Relaxed structures from a DFT study of the reaction O-H* + NbCl5 → O-NbCl4* + HCl (first ligand exchange) on α-cristobalite SiO2(101) with 4.9 single silanols per nm²

They can include metastable forms, forms that only their symmetry keeps from distorting, and reference structures, such as a clean host or a free molecule. Many lattices were held, and may come from another functional. Learned potentials proposed many of the starting structures, and made any amorphous part.

A slab (5 Cl, 16 H, 1 Nb, 64 O and 32 Si atoms), relaxed in r2SCAN+rVV10 with the first 40 atoms held:
118
Lattice="12.8567 0 0 -2.0524 12.6918 0 0 0 25" pbc="T T F"
H 7.08 2.814 6
H 3.353 5.987 6
H -0.375 9.16 6
H 8.755 12.333 6
H 1.73 0.184 6.474
H 10.859 3.357 6.474
H 7.132 6.53 6.474
H 3.405 9.703 6.474
O 5.86 1.102 7.332
O 2.133 4.275 7.332
O 11.262 7.448 7.332
O 7.535 10.621 7.332
Si 6.589 2.542 7.355
Si 2.862 5.715 7.355
Si -0.866 8.888 7.355
Si 8.264 12.061 7.355
Si 2.254 0.294 7.843
O 9.266 0.518 7.774
Si 11.383 3.467 7.843
O 5.539 3.691 7.774
Si 7.656 6.64 7.843
O 1.812 6.864 7.774
Si 3.929 9.813 7.843
O 10.942 10.037 7.774
O 0 2.816 7.898
O 9.129 5.989 7.898
O 5.402 9.162 7.898
O 1.675 12.335 7.898
Si 5.232 0.017 8.345
O 2.383 1.84 8.29
Si 1.505 3.19 8.345
O 11.512 5.013 8.29
Si 10.634 6.363 8.345
O 7.785 8.186 8.29
Si 6.907 9.536 8.345
O 4.058 11.358 8.29
O 7.806 2.577 8.414
O 4.078 5.75 8.414
O 0.351 8.923 8.414
O 9.48 12.096 8.414
Si 9.109 1.721 8.851
O 10.409 2.677 8.866
Si 5.379 4.895 8.859
O 6.683 5.847 8.865
Si 1.648 8.067 8.854
O 2.956 9.018 8.867
Si 10.775 11.236 8.851
O -0.774 12.188 8.867
O 5.245 0.618 9.848
O 1.528 3.821 9.828
O 10.664 7.004 9.822
O 6.957 10.177 9.822
O 10.525 10.655 10.335
O 8.93 1.148 10.351
O 5.192 4.358 10.374
O 1.434 7.51 10.356
O 0.103 2.116 11.238
O 9.231 5.301 11.217
O 5.505 8.451 11.17
Si 6.285 9.869 11.246
O 1.698 11.652 11.246
Si 4.575 0.352 11.295
Si 0.867 3.546 11.27
Si 9.997 6.73 11.259
O -0.166 4.741 11.612
O 8.958 7.917 11.599
O 5.233 11.052 11.586
O 3.609 1.589 11.664
Si 9.412 1.346 11.885
Si 5.666 4.543 11.916
Si 1.914 7.689 11.893
Si 11.035 10.819 11.863
O -0.358 10.16 12.008
O 10.878 0.735 12.14
O 7.143 3.941 12.14
O 3.4 7.088 12.079
O 9.502 2.901 12.299
Si 4.934 7.482 12.347
O 2.023 9.243 12.333
O -1.671 12.376 12.266
O 5.744 0.293 12.423
Si 12.436 1.08 12.382
O 2.031 3.575 12.391
Si 8.695 4.297 12.38
O 5.765 6.101 12.355
O 11.157 6.752 12.386
O 7.415 9.892 12.398
Si 1.151 10.607 12.369
Si 5.063 12.199 12.704
O 8.342 0.534 12.794
Si 3.356 2.735 12.786
Si -0.39 5.875 12.75
O 0.891 6.861 12.834
Si 8.739 9.028 12.762
O 9.999 10.039 12.831
O 4.626 3.734 12.85
O -0.184 1.764 13.84
O 8.928 5.016 13.825
O 5.085 8.312 13.752
O 1.256 11.365 13.792
H 4.948 10.386 14.039
O 4.977 11.36 14.149
H 0.713 1.691 14.199
O 2.984 2.084 14.225
H 9.828 4.957 14.179
O -0.757 5.169 14.17
H 5.91 8.203 14.248
O 8.416 8.296 14.173
H 8.714 7.384 14.282
H -0.354 4.315 14.365
H 3.59 1.439 14.61
H 1.71 10.973 14.551
Cl 5.913 1.069 15.601
Cl 9.08 0.28 15.918
Cl 3.006 10.662 16.383
Nb 5.045 11.887 16.379
Cl 6.174 9.856 16.477
Cl 4.984 12.354 18.587

A slab (5 Cl, 16 H, 1 Nb, 64 O and 32 Si atoms), relaxed in r2SCAN+rVV10 with the first 40 atoms held:
118
Lattice="12.8567 0 0 -2.0524 12.6918 0 0 0 25" pbc="T T F"
H 7.08 2.814 6
H 3.353 5.987 6
H -0.375 9.16 6
H 8.755 12.333 6
H 1.73 0.184 6.474
H 10.859 3.357 6.474
H 7.132 6.53 6.474
H 3.405 9.703 6.474
O 5.86 1.102 7.332
O 2.133 4.275 7.332
O 11.262 7.448 7.332
O 7.535 10.621 7.332
Si 6.589 2.542 7.355
Si 2.862 5.715 7.355
Si -0.866 8.888 7.355
Si 8.264 12.061 7.355
Si 2.254 0.295 7.843
O 9.267 0.518 7.774
Si 11.383 3.467 7.843
O 5.539 3.691 7.774
Si 7.656 6.64 7.843
O 1.812 6.864 7.774
Si 3.929 9.813 7.843
O 10.941 10.037 7.774
O 0 2.816 7.898
O 9.129 5.989 7.898
O 5.402 9.162 7.898
O 1.675 12.335 7.898
Si 5.232 0.017 8.345
O 2.383 1.84 8.29
Si 1.505 3.19 8.345
O 11.512 5.013 8.29
Si 10.634 6.363 8.345
O 7.785 8.186 8.29
Si 6.907 9.536 8.345
O 4.058 11.358 8.29
O 7.806 2.577 8.414
O 4.078 5.75 8.414
O 0.351 8.923 8.414
O 9.481 12.096 8.414
Si 5.373 4.889 8.843
Si 9.105 1.721 8.856
O 10.409 2.675 8.865
O 6.678 5.846 8.871
Si 1.656 8.066 8.854
O 2.957 9.024 8.866
Si 10.78 11.238 8.856
O -0.772 12.191 8.866
O 5.274 0.681 9.81
O 1.519 3.836 9.823
O 10.675 6.982 9.835
O 6.893 10.178 9.826
O 5.121 4.275 10.314
O 8.913 1.168 10.363
O 1.514 7.49 10.357
O 10.577 10.673 10.359
Si 4.591 0.414 11.24
O 1.766 11.685 11.176
O 0.093 2.173 11.261
Si 0.873 3.596 11.279
O 9.222 5.339 11.278
Si 10.032 6.744 11.294
Si 6.286 9.958 11.298
O 5.56 8.504 11.351
O 3.542 1.594 11.57
O -0.135 4.806 11.631
O 9.019 7.967 11.605
O 5.245 11.127 11.674
Si 5.649 4.431 11.83
Si 9.396 1.369 11.899
Si 1.97 7.736 11.895
Si 11.084 10.878 11.888
O 7.128 3.807 11.972
O 10.867 0.753 12.119
O -0.293 10.273 12.084
O 5.791 6 12.204
O 3.446 7.129 12.188
O 2.097 9.306 12.234
O 9.506 2.928 12.322
Si 8.626 4.283 12.348
Si 1.247 10.672 12.335
O -1.671 12.441 12.279
O 5.745 0.441 12.37
Si 12.41 1.133 12.389
O 2.056 3.614 12.383
O 11.18 6.748 12.428
Si 5.011 7.389 12.377
O 7.495 10.013 12.365
Si 3.336 2.697 12.74
Si 8.78 9.102 12.734
O 8.349 0.577 12.845
O 4.646 3.65 12.822
Si -0.321 5.927 12.798
O 0.909 6.977 12.834
Si 5.009 12.292 12.788
O 10.07 10.064 12.859
O 8.707 5.056 13.778
O 1.449 11.406 13.776
O -0.273 1.814 13.856
O 5.396 7.939 13.912
H 6.358 8.138 14.018
O 2.982 1.961 14.145
O 8.307 8.386 14.123
H 0.629 1.863 14.204
H 2.301 11.259 14.213
O 4.616 11.677 14.232
H 3.287 1.05 14.255
H 12.12 4.346 14.322
O -0.415 5.251 14.259
H 8.727 7.559 14.392
H 8.194 4.734 14.526
H 5.201 11.105 14.746
Cl 3.589 5.721 15.144
Cl 2.852 8.881 15.439
Nb 4.65 7.551 16.063
Cl 6.655 6.313 16.189
Cl 5.933 9.513 16.382
Cl 4.056 7.254 18.218

A slab (4 Cl, 15 H, 1 Nb, 64 O and 32 Si atoms), relaxed in r2SCAN+rVV10 with the first 40 atoms held:
116
Lattice="12.8567 0 0 -2.0524 12.6918 0 0 0 25" pbc="T T F"
H 7.08 2.814 6
H 3.353 5.987 6
H -0.375 9.16 6
H 8.755 12.333 6
H 1.73 0.184 6.474
H 10.859 3.357 6.474
H 7.132 6.53 6.474
H 3.405 9.703 6.474
O 5.86 1.102 7.332
O 2.133 4.275 7.332
O 11.262 7.448 7.332
O 7.535 10.621 7.332
Si 6.589 2.542 7.355
Si 2.862 5.715 7.355
Si -0.866 8.888 7.355
Si 8.264 12.061 7.355
Si 2.254 0.295 7.843
O 9.267 0.518 7.774
Si 11.383 3.467 7.843
O 5.539 3.691 7.774
Si 7.656 6.64 7.843
O 1.812 6.864 7.774
Si 3.929 9.813 7.843
O 10.941 10.037 7.774
O 0 2.816 7.898
O 9.129 5.989 7.898
O 5.402 9.162 7.898
O 1.675 12.335 7.898
Si 5.232 0.017 8.345
O 2.383 1.84 8.29
Si 1.505 3.19 8.345
O 11.512 5.013 8.29
Si 10.634 6.363 8.345
O 7.785 8.186 8.29
Si 6.907 9.536 8.345
O 4.058 11.358 8.29
O 7.806 2.577 8.414
O 4.078 5.75 8.414
O 0.351 8.923 8.414
O 9.481 12.096 8.414
Si 1.648 8.063 8.846
Si 9.104 1.717 8.86
O 10.407 2.672 8.867
Si 5.377 4.894 8.857
O 6.682 5.846 8.866
O 2.952 9.02 8.868
Si 10.786 11.239 8.855
O -0.774 12.201 8.862
O 5.22 0.668 9.825
O 1.518 3.855 9.807
O 10.62 6.994 9.832
O 6.978 10.175 9.821
O 1.426 7.46 10.326
O 8.905 1.141 10.363
O 5.168 4.348 10.365
O 10.657 10.666 10.361
O 0.018 2.216 11.208
Si 0.812 3.629 11.232
O 5.497 8.495 11.185
Si 6.293 9.905 11.247
Si 4.56 0.46 11.278
O 9.196 5.347 11.306
Si 9.966 6.776 11.292
O 1.689 11.752 11.283
O -0.2 4.842 11.55
O 5.246 11.108 11.526
O 8.956 7.993 11.63
O 3.582 1.682 11.651
Si 9.365 1.337 11.909
Si 5.636 4.563 11.904
Si 1.907 7.686 11.853
Si 11.081 10.928 11.906
O 7.096 3.93 12.139
O 3.385 7.073 12.068
O 10.851 0.762 12.156
O 2.041 9.27 12.157
O -1.66 12.505 12.23
O 9.438 2.898 12.305
O 5.762 6.126 12.302
Si 4.919 7.499 12.325
O -0.315 10.326 12.269
O 5.756 0.41 12.37
Si 12.395 1.175 12.365
O 1.973 3.662 12.352
Si 8.639 4.299 12.422
O 11.145 6.82 12.398
O 7.4 9.924 12.419
Si 1.254 10.651 12.385
Si -0.408 5.931 12.739
Si 5 12.208 12.679
O 8.332 0.485 12.843
Si 3.289 2.828 12.768
O 0.873 6.922 12.828
Si 8.771 9.123 12.791
O 9.991 10.18 12.821
O 4.57 3.809 12.862
O 5.138 8.317 13.724
O -0.216 1.879 13.814
O 1.721 11.256 13.846
O 8.794 4.952 13.899
O 4.612 11.303 14.035
O -0.732 5.174 14.138
H 5.05 10.429 14.056
H 0.692 1.842 14.153
O 2.849 2.187 14.191
H -0.423 4.265 14.245
H 9.691 5.078 14.236
O 8.695 8.478 14.266
H 8.142 7.703 14.402
H 4.51 8.145 14.442
H 3.521 1.729 14.721
Cl 2.569 8.857 15.315
Cl 5.3 0.831 15.527
Nb 2.695 11.23 15.475
Cl 0.946 11.455 16.885
Cl 4.393 10.826 17.019

A slab (4 Cl, 15 H, 1 Nb, 64 O and 32 Si atoms), relaxed in r2SCAN+rVV10 with the first 40 atoms held:
116
Lattice="12.8567 0 0 -2.0524 12.6918 0 0 0 25" pbc="T T F"
H 7.08 2.814 6
H 3.353 5.987 6
H -0.375 9.16 6
H 8.755 12.333 6
H 1.73 0.184 6.474
H 10.859 3.357 6.474
H 7.132 6.53 6.474
H 3.405 9.703 6.474
O 5.86 1.102 7.332
O 2.133 4.275 7.332
O 11.262 7.448 7.332
O 7.535 10.621 7.332
Si 6.589 2.542 7.355
Si 2.862 5.715 7.355
Si -0.866 8.888 7.355
Si 8.264 12.061 7.355
Si 2.254 0.295 7.843
O 9.267 0.518 7.774
Si 11.383 3.467 7.843
O 5.539 3.691 7.774
Si 7.656 6.64 7.843
O 1.812 6.864 7.774
Si 3.929 9.813 7.843
O 10.941 10.037 7.774
O 0 2.816 7.898
O 9.129 5.989 7.898
O 5.402 9.162 7.898
O 1.675 12.335 7.898
Si 5.232 0.017 8.345
O 2.383 1.84 8.29
Si 1.505 3.19 8.345
O 11.512 5.013 8.29
Si 10.634 6.363 8.345
O 7.785 8.186 8.29
Si 6.907 9.536 8.345
O 4.058 11.358 8.29
O 7.806 2.577 8.414
O 4.078 5.75 8.414
O 0.351 8.923 8.414
O 9.481 12.096 8.414
Si 9.104 1.716 8.862
O 10.407 2.673 8.867
Si 5.378 4.894 8.856
O 6.682 5.848 8.865
Si 1.653 8.063 8.85
O 2.951 9.026 8.864
Si 10.783 11.238 8.857
O -0.775 12.198 8.864
O 5.211 0.672 9.823
O 1.496 3.848 9.812
O 10.638 7 9.827
O 6.962 10.205 9.805
O 1.48 7.459 10.338
O 8.902 1.147 10.367
O 5.183 4.345 10.365
O 10.629 10.659 10.361
Si 0.793 3.649 11.245
O 5.448 8.542 11.154
Si 6.244 9.951 11.215
Si 4.526 0.498 11.271
O -0.004 2.236 11.252
O 9.184 5.354 11.273
Si 9.958 6.781 11.27
O 1.613 11.816 11.28
O 5.207 11.156 11.501
O 3.576 1.75 11.621
O -0.209 4.878 11.554
O 8.937 7.998 11.58
Si 9.339 1.346 11.919
Si 5.634 4.593 11.904
Si 1.923 7.746 11.871
Si 11.041 10.915 11.911
O 2.016 9.339 12.116
O 10.821 0.776 12.189
O 7.093 3.971 12.181
O 3.401 7.181 12.184
O -1.715 12.491 12.233
O 9.422 2.911 12.305
O 5.773 6.164 12.255
Si 4.958 7.549 12.349
O -0.354 10.328 12.274
O 5.713 0.436 12.371
Si 12.37 1.179 12.394
O 1.956 3.706 12.361
Si 8.646 4.322 12.415
O 11.112 6.843 12.403
O 7.373 9.982 12.371
Si 1.209 10.702 12.383
Si -0.412 5.98 12.731
Si 8.701 9.122 12.728
Si 4.954 12.23 12.68
O 8.29 0.506 12.846
Si 3.28 2.871 12.764
O 0.857 6.982 12.817
O 9.959 10.132 12.828
O 4.555 3.862 12.862
O 5.274 8.322 13.755
O 1.662 11.3 13.84
O -0.222 1.846 13.853
O 8.892 5.009 13.871
H 4.953 10.406 14.027
O 4.562 11.303 14.015
O -0.746 5.242 14.142
H 6.177 8.223 14.102
O 8.328 8.4 14.14
H 0.695 1.822 14.17
O 2.846 2.206 14.174
H 9.798 4.959 14.211
H -0.31 4.405 14.335
H 8.736 7.549 14.339
H 3.52 1.731 14.693
Cl 2.592 8.891 15.245
Cl 5.238 0.833 15.524
Nb 2.644 11.205 15.476
Cl 0.895 11.409 16.893
Cl 4.355 10.872 17.023

A slab (4 Cl, 15 H, 1 Nb, 64 O and 32 Si atoms), relaxed in r2SCAN+rVV10 with the first 40 atoms held:
116
Lattice="12.8567 0 0 -2.0524 12.6918 0 0 0 25" pbc="T T F"
H 7.08 2.814 6
H 3.353 5.987 6
H -0.375 9.16 6
H 8.755 12.333 6
H 1.73 0.184 6.474
H 10.859 3.357 6.474
H 7.132 6.53 6.474
H 3.405 9.703 6.474
O 5.86 1.102 7.332
O 2.133 4.275 7.332
O 11.262 7.448 7.332
O 7.535 10.621 7.332
Si 6.589 2.542 7.355
Si 2.862 5.715 7.355
Si -0.866 8.888 7.355
Si 8.264 12.061 7.355
Si 2.254 0.295 7.843
O 9.267 0.518 7.774
Si 11.383 3.467 7.843
O 5.539 3.691 7.774
Si 7.656 6.64 7.843
O 1.812 6.864 7.774
Si 3.929 9.813 7.843
O 10.941 10.037 7.774
O 0 2.816 7.898
O 9.129 5.989 7.898
O 5.402 9.162 7.898
O 1.675 12.335 7.898
Si 5.232 0.017 8.345
O 2.383 1.84 8.29
Si 1.505 3.19 8.345
O 11.512 5.013 8.29
Si 10.634 6.363 8.345
O 7.785 8.186 8.29
Si 6.907 9.536 8.345
O 4.058 11.358 8.29
O 7.806 2.577 8.414
O 4.078 5.75 8.414
O 0.351 8.923 8.414
O 9.481 12.096 8.414
Si 10.774 11.239 8.847
Si 9.108 1.719 8.855
O 10.409 2.677 8.865
Si 5.379 4.893 8.855
O 6.682 5.848 8.865
Si 1.651 8.064 8.852
O 2.951 9.024 8.868
O -0.77 12.185 8.869
O 5.24 0.63 9.844
O 1.523 3.835 9.819
O 10.668 7.01 9.82
O 6.941 10.179 9.82
O 1.459 7.483 10.349
O 10.518 10.672 10.337
O 8.934 1.148 10.355
O 5.195 4.328 10.359
O 0.139 2.113 11.24
O 9.235 5.314 11.215
O 5.473 8.507 11.211
Si 4.622 0.409 11.319
Si 0.872 3.559 11.264
Si 10.001 6.74 11.26
Si 6.265 9.922 11.257
O 1.751 11.691 11.307
O -0.181 4.735 11.61
O 8.967 7.931 11.599
O 5.25 11.129 11.589
O 3.615 1.617 11.681
Si 9.421 1.348 11.89
Si 5.689 4.54 11.891
Si 1.936 7.656 11.887
Si 11.026 10.833 11.861
O -0.355 10.176 11.975
O 10.899 0.74 12.123
O 7.16 3.925 12.122
O 3.42 7.079 12.12
O 9.536 2.912 12.279
O 5.808 6.107 12.27
O 2.027 9.227 12.287
Si 1.161 10.576 12.301
O -1.654 12.38 12.294
O 5.786 0.388 12.435
Si 12.449 1.091 12.385
O 2.047 3.621 12.368
Si 8.709 4.294 12.369
O 11.164 6.763 12.385
Si 4.963 7.478 12.363
O 7.422 9.922 12.386
Si -0.391 5.873 12.749
O 8.373 0.562 12.83
Si 3.363 2.781 12.788
O 0.902 6.845 12.825
Si 8.731 9.048 12.751
O 10.008 10.043 12.833
Si 5.072 12.224 12.779
O 4.646 3.765 12.853
O -0.183 1.786 13.841
O 8.929 5.008 13.819
O 5.162 8.196 13.814
O 1.263 11.22 13.823
H 0.716 1.743 14.203
O 2.949 2.165 14.228
H 9.828 4.951 14.177
O -0.756 5.169 14.17
H 6.059 8.162 14.18
O 8.379 8.321 14.163
H 4.947 10.522 14.225
O 4.896 11.485 14.203
H 8.727 7.432 14.305
H -0.371 4.303 14.351
H 3.571 1.65 14.765
Cl -0.385 9.176 15.29
Nb 1.012 11.009 15.633
Cl 4.472 0.145 16.151
Cl -0.757 12.18 16.495
Cl 2.474 9.661 16.755

A slab (4 Cl, 15 H, 1 Nb, 64 O and 32 Si atoms), relaxed in r2SCAN+rVV10 with the first 40 atoms held:
116
Lattice="12.8567 0 0 -2.0524 12.6918 0 0 0 25" pbc="T T F"
H 7.08 2.814 6
H 3.353 5.987 6
H -0.375 9.16 6
H 8.755 12.333 6
H 1.73 0.184 6.474
H 10.859 3.357 6.474
H 7.132 6.53 6.474
H 3.405 9.703 6.474
O 5.86 1.102 7.332
O 2.133 4.275 7.332
O 11.262 7.448 7.332
O 7.535 10.621 7.332
Si 6.589 2.542 7.355
Si 2.862 5.715 7.355
Si -0.866 8.888 7.355
Si 8.264 12.061 7.355
Si 2.254 0.294 7.843
O 9.266 0.518 7.774
Si 11.383 3.467 7.843
O 5.539 3.691 7.774
Si 7.656 6.64 7.843
O 1.812 6.864 7.774
Si 3.929 9.813 7.843
O 10.942 10.037 7.774
O 0 2.816 7.898
O 9.129 5.989 7.898
O 5.402 9.162 7.898
O 1.675 12.335 7.898
Si 5.232 0.017 8.345
O 2.383 1.84 8.29
Si 1.505 3.19 8.345
O 11.512 5.013 8.29
Si 10.634 6.363 8.345
O 7.785 8.186 8.29
Si 6.907 9.536 8.345
O 4.058 11.358 8.29
O 7.806 2.577 8.414
O 4.078 5.75 8.414
O 0.351 8.923 8.414
O 9.48 12.096 8.414
Si 9.104 1.716 8.861
O 10.407 2.673 8.868
Si 5.378 4.893 8.857
O 6.682 5.848 8.865
Si 1.653 8.063 8.851
O 2.95 9.026 8.864
Si 10.783 11.238 8.856
O -0.776 12.199 8.864
O 5.212 0.676 9.821
O 1.494 3.851 9.811
O 10.632 6.999 9.829
O 6.96 10.209 9.804
O 1.485 7.463 10.34
O 8.904 1.142 10.364
O 5.187 4.343 10.366
O 10.632 10.653 10.357
Si 0.791 3.663 11.245
O 5.449 8.548 11.157
Si 6.241 9.959 11.214
Si 4.525 0.506 11.269
O -0.015 2.256 11.261
O 9.177 5.367 11.291
Si 9.954 6.791 11.276
O 1.61 11.826 11.277
O 5.202 11.162 11.501
O 3.577 1.76 11.617
O -0.203 4.899 11.553
O 8.94 8.014 11.583
Si 9.343 1.347 11.915
Si 5.637 4.594 11.905
Si 1.928 7.756 11.873
Si 11.046 10.922 11.904
O 2.021 9.35 12.114
O 10.823 0.774 12.19
O 7.093 3.97 12.189
O 5.776 6.167 12.248
O 3.404 7.19 12.192
O -1.706 12.502 12.204
O 9.426 2.913 12.29
O -0.351 10.335 12.276
O 5.711 0.442 12.37
Si 12.371 1.182 12.392
O 1.956 3.716 12.359
Si 8.647 4.32 12.424
O 11.112 6.856 12.407
Si 4.964 7.553 12.352
O 7.372 9.996 12.369
Si 1.211 10.711 12.381
Si -0.41 5.999 12.732
Si 8.702 9.143 12.727
Si 4.954 12.238 12.68
O 8.29 0.513 12.844
Si 3.279 2.88 12.76
O 0.859 6.999 12.821
O 9.961 10.15 12.826
O 4.555 3.869 12.864
O 5.287 8.319 13.759
O 1.666 11.312 13.838
O -0.217 1.823 13.861
O 8.898 4.981 13.889
H 4.961 10.42 14.035
O 4.567 11.316 14.019
O -0.746 5.267 14.145
H 6.193 8.223 14.098
O 8.322 8.435 14.144
H 0.704 1.814 14.166
O 2.842 2.212 14.169
H 9.807 4.94 14.219
H -0.253 4.474 14.385
H 8.791 7.635 14.404
H 3.517 1.741 14.689
Cl 2.613 8.918 15.258
Cl 5.247 0.858 15.506
Nb 2.647 11.233 15.474
Cl 0.889 11.453 16.88
Cl 4.347 10.916 17.041

A slab (4 Cl, 15 H, 1 Nb, 64 O and 32 Si atoms), relaxed in r2SCAN+rVV10 with the first 40 atoms held:
116
Lattice="12.8567 0 0 -2.0524 12.6918 0 0 0 25" pbc="T T F"
H 7.08 2.814 6
H 3.353 5.987 6
H -0.375 9.16 6
H 8.755 12.333 6
H 1.73 0.184 6.474
H 10.859 3.357 6.474
H 7.132 6.53 6.474
H 3.405 9.703 6.474
O 5.86 1.102 7.332
O 2.133 4.275 7.332
O 11.262 7.448 7.332
O 7.535 10.621 7.332
Si 6.589 2.542 7.355
Si 2.862 5.715 7.355
Si -0.866 8.888 7.355
Si 8.264 12.061 7.355
Si 2.254 0.295 7.843
O 9.267 0.518 7.774
Si 11.383 3.467 7.843
O 5.539 3.691 7.774
Si 7.656 6.64 7.843
O 1.812 6.864 7.774
Si 3.929 9.813 7.843
O 10.941 10.037 7.774
O 0 2.816 7.898
O 9.129 5.989 7.898
O 5.402 9.162 7.898
O 1.675 12.335 7.898
Si 5.232 0.017 8.345
O 2.383 1.84 8.29
Si 1.505 3.19 8.345
O 11.512 5.013 8.29
Si 10.634 6.363 8.345
O 7.785 8.186 8.29
Si 6.907 9.536 8.345
O 4.058 11.358 8.29
O 7.806 2.577 8.414
O 4.078 5.75 8.414
O 0.351 8.923 8.414
O 9.481 12.096 8.414
Si 1.647 8.063 8.848
Si 10.776 11.24 8.843
Si 9.109 1.719 8.855
O 10.409 2.676 8.865
Si 5.378 4.893 8.857
O 6.682 5.847 8.866
O 2.951 9.021 8.87
O -0.769 12.186 8.869
O 5.253 0.633 9.843
O 1.539 3.838 9.818
O 10.652 7.007 9.824
O 6.957 10.153 9.832
O 1.418 7.482 10.338
O 10.534 10.67 10.33
O 8.941 1.137 10.354
O 5.185 4.335 10.361
O 0.15 2.11 11.219
Si 4.646 0.393 11.316
Si 0.889 3.551 11.261
O 9.257 5.317 11.26
Si 10.019 6.746 11.285
O 5.493 8.5 11.266
Si 6.316 9.896 11.285
O 1.814 11.655 11.303
O -0.159 4.724 11.618
O 5.308 11.117 11.607
O 3.618 1.575 11.691
O 8.993 7.936 11.651
Si 11.071 10.843 11.841
Si 9.449 1.34 11.882
Si 5.696 4.525 11.891
Si 1.95 7.614 11.858
O -0.315 10.167 11.941
O 3.429 7.005 11.997
O 10.927 0.724 12.108
O 7.168 3.896 12.078
O 9.556 2.903 12.266
O 5.804 6.08 12.316
O 2.067 9.184 12.283
Si 1.205 10.535 12.276
O -1.595 12.393 12.262
O 5.818 0.384 12.428
Si 12.476 1.085 12.365
O 2.061 3.588 12.372
Si 8.707 4.274 12.379
O 11.209 6.766 12.379
Si 4.943 7.445 12.373
O 7.463 9.889 12.419
O 8.41 0.553 12.839
Si 3.379 2.752 12.789
O 4.666 3.723 12.85
Si -0.367 5.861 12.758
O 0.936 6.824 12.833
Si 8.807 9.066 12.807
O 10.062 10.087 12.834
Si 5.107 12.224 12.766
O -0.158 1.773 13.825
O 1.288 11.169 13.811
O 8.837 4.93 13.856
O 5.091 8.062 13.862
H 4.991 9.011 14.014
O 4.917 11.378 14.141
H 0.743 1.738 14.18
O 2.98 2.132 14.236
H 9.728 5.064 14.205
O -0.723 5.163 14.181
H -0.392 4.27 14.336
O 8.72 8.428 14.285
H 8.093 7.713 14.434
H 3.627 1.64 14.761
H 4.48 11.808 14.889
Cl -0.494 9.278 15.343
Nb 1.034 10.977 15.614
Cl 4.688 0.054 16.046
Cl -0.554 12.331 16.54
Cl 2.467 9.575 16.704
